Relaxed structures from a DFT study of P on Fe's site in Fe (Im-3m)

They can include metastable forms and reference structures, such as a clean host or a free molecule. Learned potentials proposed many of the starting structures, and made any amorphous part.

A periodic cell (Fe127P, net moment 282.9 μB), relaxed in RPBE:
128
Lattice="0 11.4422 0 11.4422 0 0 0 0 -11.4422" pbc="T T T"
Fe 2.856 0 -11.439
Fe 8.588 0 -11.439
Fe 0 2.856 -11.439
Fe 2.854 2.854 -11.437
Fe 8.589 2.854 -11.437
Fe 0.001 8.587 -11.439
Fe 2.854 8.589 -11.437
Fe 8.589 8.589 -11.437
Fe 1.421 1.421 -10.004
Fe 4.292 1.429 -10.013
Fe 7.151 1.429 -10.013
Fe 10.022 1.42 -10.004
Fe 1.429 4.291 -10.012
Fe 4.289 4.289 -10.015
Fe 7.154 4.289 -10.015
Fe 10.014 4.292 -10.013
Fe 1.429 7.151 -10.013
Fe 4.29 7.154 -10.015
Fe 7.154 7.154 -10.015
Fe 10.014 7.151 -10.012
Fe 1.42 10.023 -10.004
Fe 4.292 10.014 -10.013
Fe 7.152 10.013 -10.012
Fe 10.023 10.022 -10.004
P 0.001 0.001 -8.583
Fe 2.858 0 -8.584
Fe 5.722 0 -8.583
Fe 8.585 0 -8.583
Fe 0.001 2.859 -8.583
Fe 2.856 2.856 -8.584
Fe 5.722 2.863 -8.584
Fe 8.587 2.856 -8.583
Fe 0.001 5.721 -8.584
Fe 2.863 5.721 -8.584
Fe 5.722 5.722 -8.584
Fe 8.581 5.721 -8.583
Fe 0.001 8.585 -8.583
Fe 2.856 8.587 -8.583
Fe 5.722 8.58 -8.584
Fe 8.588 8.587 -8.583
Fe 1.42 1.421 -7.163
Fe 4.292 1.429 -7.154
Fe 7.151 1.429 -7.155
Fe 10.022 1.42 -7.163
Fe 1.429 4.291 -7.155
Fe 4.289 4.289 -7.152
Fe 7.154 4.289 -7.152
Fe 10.014 4.292 -7.154
Fe 1.43 7.151 -7.155
Fe 4.289 7.154 -7.152
Fe 7.154 7.154 -7.152
Fe 10.014 7.151 -7.154
Fe 1.421 10.022 -7.164
Fe 4.292 10.014 -7.155
Fe 7.151 10.013 -7.155
Fe 10.023 10.022 -7.163
Fe 0.001 0.001 -5.726
Fe 2.856 0 -5.728
Fe 5.722 0 -5.721
Fe 8.587 0 -5.728
Fe 0.001 2.856 -5.728
Fe 2.854 2.854 -5.73
Fe 5.722 2.862 -5.721
Fe 8.589 2.854 -5.73
Fe 0.001 5.721 -5.721
Fe 2.863 5.721 -5.721
Fe 5.722 5.721 -5.726
Fe 8.581 5.721 -5.721
Fe 0.001 8.587 -5.728
Fe 2.854 8.589 -5.73
Fe 5.722 8.58 -5.721
Fe 8.589 8.589 -5.73
Fe 1.43 1.429 -4.292
Fe 4.29 1.432 -4.295
Fe 7.154 1.432 -4.295
Fe 10.014 1.429 -4.292
Fe 1.432 4.289 -4.295
Fe 4.292 4.292 -4.292
Fe 7.151 4.292 -4.292
Fe 10.011 4.289 -4.295
Fe 1.432 7.153 -4.295
Fe 4.292 7.151 -4.292
Fe 7.151 7.151 -4.292
Fe 10.011 7.154 -4.295
Fe 1.43 10.013 -4.292
Fe 4.29 10.011 -4.295
Fe 7.154 10.011 -4.295
Fe 10.014 10.014 -4.292
Fe 0.001 0 -2.862
Fe 2.863 0 -2.862
Fe 5.722 0 -2.862
Fe 8.58 0 -2.862
Fe 0.001 2.863 -2.862
Fe 2.863 2.863 -2.862
Fe 5.722 2.858 -2.862
Fe 8.581 2.862 -2.862
Fe 0.001 5.721 -2.862
Fe 2.859 5.721 -2.862
Fe 5.722 5.722 -2.862
Fe 8.585 5.721 -2.862
Fe 0.001 8.58 -2.862
Fe 2.863 8.58 -2.862
Fe 5.722 8.585 -2.862
Fe 8.581 8.58 -2.862
Fe 1.43 1.429 -1.433
Fe 4.29 1.432 -1.43
Fe 7.154 1.432 -1.43
Fe 10.014 1.429 -1.433
Fe 1.432 4.289 -1.43
Fe 4.292 4.292 -1.433
Fe 7.151 4.292 -1.433
Fe 10.011 4.289 -1.43
Fe 1.432 7.153 -1.43
Fe 4.292 7.151 -1.433
Fe 7.151 7.151 -1.433
Fe 10.011 7.154 -1.43
Fe 1.43 10.013 -1.433
Fe 4.29 10.011 -1.43
Fe 7.154 10.011 -1.43
Fe 10.014 10.013 -1.433
Fe 0.001 0 0.001
Fe 5.722 0 -0.004
Fe 5.722 2.862 -0.003
Fe 0.001 5.721 -0.004
Fe 2.863 5.721 -0.003
Fe 5.722 5.721 0.001
Fe 8.581 5.721 -0.003
Fe 5.722 8.58 -0.003

A periodic cell (Fe127P, net moment 284 μB), relaxed in RPBE:
128
Lattice="0 11.4422 0 11.4422 0 0 0 0 -11.4422" pbc="T T T"
Fe 0 0 -11.439
Fe 2.856 0 -11.438
Fe 8.586 0 -11.438
Fe 0 2.856 -11.438
Fe 2.854 2.854 -11.435
Fe 8.589 2.854 -11.435
Fe 5.721 5.721 -11.439
Fe 0 8.586 -11.438
Fe 2.854 8.589 -11.435
Fe 8.589 8.589 -11.435
Fe 1.42 1.42 -10.002
Fe 4.291 1.429 -10.011
Fe 7.151 1.429 -10.011
Fe 10.022 1.42 -10.002
Fe 1.429 4.291 -10.011
Fe 4.289 4.289 -10.013
Fe 7.153 4.289 -10.013
Fe 10.013 4.291 -10.011
Fe 1.429 7.151 -10.011
Fe 4.289 7.153 -10.013
Fe 7.153 7.153 -10.013
Fe 10.013 7.151 -10.011
Fe 1.42 10.022 -10.002
Fe 4.291 10.013 -10.011
Fe 7.151 10.013 -10.011
Fe 10.022 10.022 -10.002
P 0 0 -8.582
Fe 2.858 0 -8.582
Fe 5.721 0 -8.582
Fe 8.584 0 -8.582
Fe 0 2.858 -8.582
Fe 2.856 2.856 -8.582
Fe 5.721 2.862 -8.582
Fe 8.586 2.856 -8.582
Fe 0 5.721 -8.582
Fe 2.862 5.721 -8.582
Fe 5.721 5.721 -8.582
Fe 8.58 5.721 -8.582
Fe 0 8.584 -8.582
Fe 2.856 8.586 -8.582
Fe 5.721 8.58 -8.582
Fe 8.586 8.586 -8.582
Fe 1.42 1.42 -7.161
Fe 4.291 1.429 -7.153
Fe 7.151 1.429 -7.153
Fe 10.022 1.42 -7.161
Fe 1.429 4.291 -7.153
Fe 4.289 4.289 -7.15
Fe 7.153 4.289 -7.15
Fe 10.013 4.291 -7.153
Fe 1.429 7.151 -7.153
Fe 4.289 7.153 -7.15
Fe 7.153 7.153 -7.15
Fe 10.013 7.151 -7.153
Fe 1.42 10.022 -7.161
Fe 4.291 10.013 -7.153
Fe 7.151 10.013 -7.153
Fe 10.022 10.022 -7.161
Fe 0 0 -5.724
Fe 2.856 0 -5.726
Fe 5.721 0 -5.72
Fe 8.586 0 -5.726
Fe 0 2.856 -5.726
Fe 2.854 2.854 -5.728
Fe 5.721 2.862 -5.719
Fe 8.589 2.854 -5.728
Fe 0 5.721 -5.72
Fe 2.862 5.721 -5.719
Fe 5.721 5.721 -5.724
Fe 8.58 5.721 -5.719
Fe 0 8.586 -5.726
Fe 2.854 8.589 -5.728
Fe 5.721 8.58 -5.719
Fe 8.589 8.589 -5.728
Fe 1.429 1.429 -4.291
Fe 4.289 1.431 -4.292
Fe 7.153 1.431 -4.292
Fe 10.013 1.429 -4.291
Fe 1.431 4.289 -4.292
Fe 4.292 4.292 -4.29
Fe 7.15 4.292 -4.29
Fe 10.011 4.289 -4.292
Fe 1.431 7.153 -4.292
Fe 4.292 7.15 -4.29
Fe 7.15 7.15 -4.29
Fe 10.011 7.153 -4.292
Fe 1.429 10.013 -4.291
Fe 4.289 10.011 -4.292
Fe 7.153 10.011 -4.292
Fe 10.013 10.013 -4.291
Fe 0 0 -2.861
Fe 2.862 0 -2.861
Fe 5.721 0 -2.861
Fe 8.58 0 -2.861
Fe 0 2.862 -2.861
Fe 2.862 2.862 -2.861
Fe 5.721 2.858 -2.861
Fe 8.58 2.862 -2.861
Fe 0 5.721 -2.861
Fe 2.858 5.721 -2.861
Fe 5.721 5.721 -2.861
Fe 8.585 5.721 -2.861
Fe 0 8.58 -2.861
Fe 2.862 8.58 -2.861
Fe 5.721 8.585 -2.861
Fe 8.58 8.58 -2.861
Fe 1.429 1.429 -1.431
Fe 4.289 1.431 -1.429
Fe 7.153 1.431 -1.429
Fe 10.013 1.429 -1.431
Fe 1.431 4.289 -1.429
Fe 4.292 4.292 -1.431
Fe 7.15 4.292 -1.431
Fe 10.011 4.289 -1.429
Fe 1.431 7.153 -1.429
Fe 4.292 7.15 -1.431
Fe 7.15 7.15 -1.431
Fe 10.011 7.153 -1.429
Fe 1.429 10.013 -1.431
Fe 4.289 10.011 -1.429
Fe 7.153 10.011 -1.429
Fe 10.013 10.013 -1.431
Fe 5.721 0 -0.001
Fe 5.721 2.862 -0.002
Fe 0 5.721 -0.001
Fe 2.862 5.721 -0.002
Fe 8.58 5.721 -0.002
Fe 5.721 8.58 -0.002

A periodic cell (Fe127P, net moment 265.8 μB), relaxed in PBEsol:
128
Lattice="0 11.1466 0 11.1466 0 0 0 0 -11.1466" pbc="T T T"
Fe 0 0 -11.144
Fe 2.784 0 -11.144
Fe 8.363 0 -11.144
Fe 0 2.784 -11.144
Fe 2.78 2.78 -11.139
Fe 8.367 2.78 -11.139
Fe 0 8.363 -11.144
Fe 2.78 8.367 -11.139
Fe 8.367 8.367 -11.139
Fe 4.181 1.394 -9.754
Fe 6.966 1.394 -9.754
Fe 1.394 4.181 -9.754
Fe 4.179 4.179 -9.754
Fe 6.968 4.179 -9.754
Fe 9.753 4.181 -9.754
Fe 1.394 6.966 -9.754
Fe 4.179 6.968 -9.754
Fe 6.968 6.968 -9.754
Fe 9.753 6.966 -9.754
Fe 4.181 9.753 -9.754
Fe 6.966 9.753 -9.754
Fe 1.384 1.384 -9.744
Fe 9.763 1.384 -9.744
Fe 1.384 9.763 -9.744
Fe 9.763 9.763 -9.744
P 0 0 -8.36
Fe 2.784 0 -8.36
Fe 5.573 0 -8.36
Fe 8.362 0 -8.36
Fe 0 2.784 -8.36
Fe 2.784 2.784 -8.36
Fe 5.573 2.787 -8.36
Fe 8.363 2.784 -8.36
Fe 0 5.573 -8.36
Fe 2.787 5.573 -8.36
Fe 5.573 5.573 -8.36
Fe 8.359 5.573 -8.36
Fe 0 8.362 -8.36
Fe 2.784 8.363 -8.36
Fe 5.573 8.359 -8.36
Fe 8.363 8.363 -8.36
Fe 1.384 1.384 -6.976
Fe 4.181 1.394 -6.966
Fe 6.966 1.394 -6.966
Fe 9.763 1.384 -6.976
Fe 1.394 4.181 -6.966
Fe 4.179 4.179 -6.966
Fe 6.968 4.179 -6.966
Fe 9.753 4.181 -6.966
Fe 1.394 6.966 -6.966
Fe 4.179 6.968 -6.966
Fe 6.968 6.968 -6.966
Fe 9.753 6.966 -6.966
Fe 1.384 9.763 -6.976
Fe 4.181 9.753 -6.966
Fe 6.966 9.753 -6.966
Fe 9.763 9.763 -6.976
Fe 0 0 -5.575
Fe 2.784 0 -5.576
Fe 5.573 0 -5.573
Fe 8.363 0 -5.576
Fe 0 2.784 -5.576
Fe 2.78 2.78 -5.58
Fe 5.573 2.786 -5.574
Fe 8.367 2.78 -5.58
Fe 0 5.573 -5.573
Fe 2.786 5.573 -5.574
Fe 5.573 5.573 -5.572
Fe 8.361 5.573 -5.574
Fe 0 8.363 -5.576
Fe 2.78 8.367 -5.58
Fe 5.573 8.361 -5.574
Fe 8.367 8.367 -5.58
Fe 1.394 1.394 -4.179
Fe 4.179 1.394 -4.181
Fe 6.968 1.394 -4.181
Fe 9.753 1.394 -4.179
Fe 1.394 4.179 -4.181
Fe 4.181 4.181 -4.179
Fe 6.966 4.181 -4.179
Fe 9.752 4.179 -4.181
Fe 1.394 6.968 -4.181
Fe 4.181 6.966 -4.179
Fe 6.966 6.966 -4.179
Fe 9.752 6.968 -4.181
Fe 1.394 9.753 -4.179
Fe 4.179 9.752 -4.181
Fe 6.968 9.752 -4.181
Fe 9.753 9.753 -4.179
Fe 0 0 -2.787
Fe 2.787 0 -2.787
Fe 5.573 0 -2.787
Fe 8.359 0 -2.787
Fe 0 2.787 -2.787
Fe 2.786 2.786 -2.787
Fe 5.573 2.788 -2.787
Fe 8.361 2.786 -2.787
Fe 0 5.573 -2.787
Fe 2.788 5.573 -2.787
Fe 5.573 5.573 -2.787
Fe 8.359 5.573 -2.787
Fe 0 8.359 -2.787
Fe 2.786 8.361 -2.787
Fe 5.573 8.359 -2.787
Fe 8.361 8.361 -2.787
Fe 1.394 1.394 -1.394
Fe 4.179 1.394 -1.392
Fe 6.968 1.394 -1.392
Fe 9.753 1.394 -1.394
Fe 1.394 4.179 -1.392
Fe 4.181 4.181 -1.394
Fe 6.966 4.181 -1.394
Fe 9.752 4.179 -1.392
Fe 1.394 6.968 -1.392
Fe 4.181 6.966 -1.394
Fe 6.966 6.966 -1.394
Fe 9.752 6.968 -1.392
Fe 1.394 9.753 -1.394
Fe 4.179 9.752 -1.392
Fe 6.968 9.752 -1.392
Fe 9.753 9.753 -1.394
Fe 5.573 0 0
Fe 5.573 2.786 0.001
Fe 0 5.573 0
Fe 2.786 5.573 0.001
Fe 5.573 5.573 -0.001
Fe 8.361 5.573 0.001
Fe 5.573 8.361 0.001
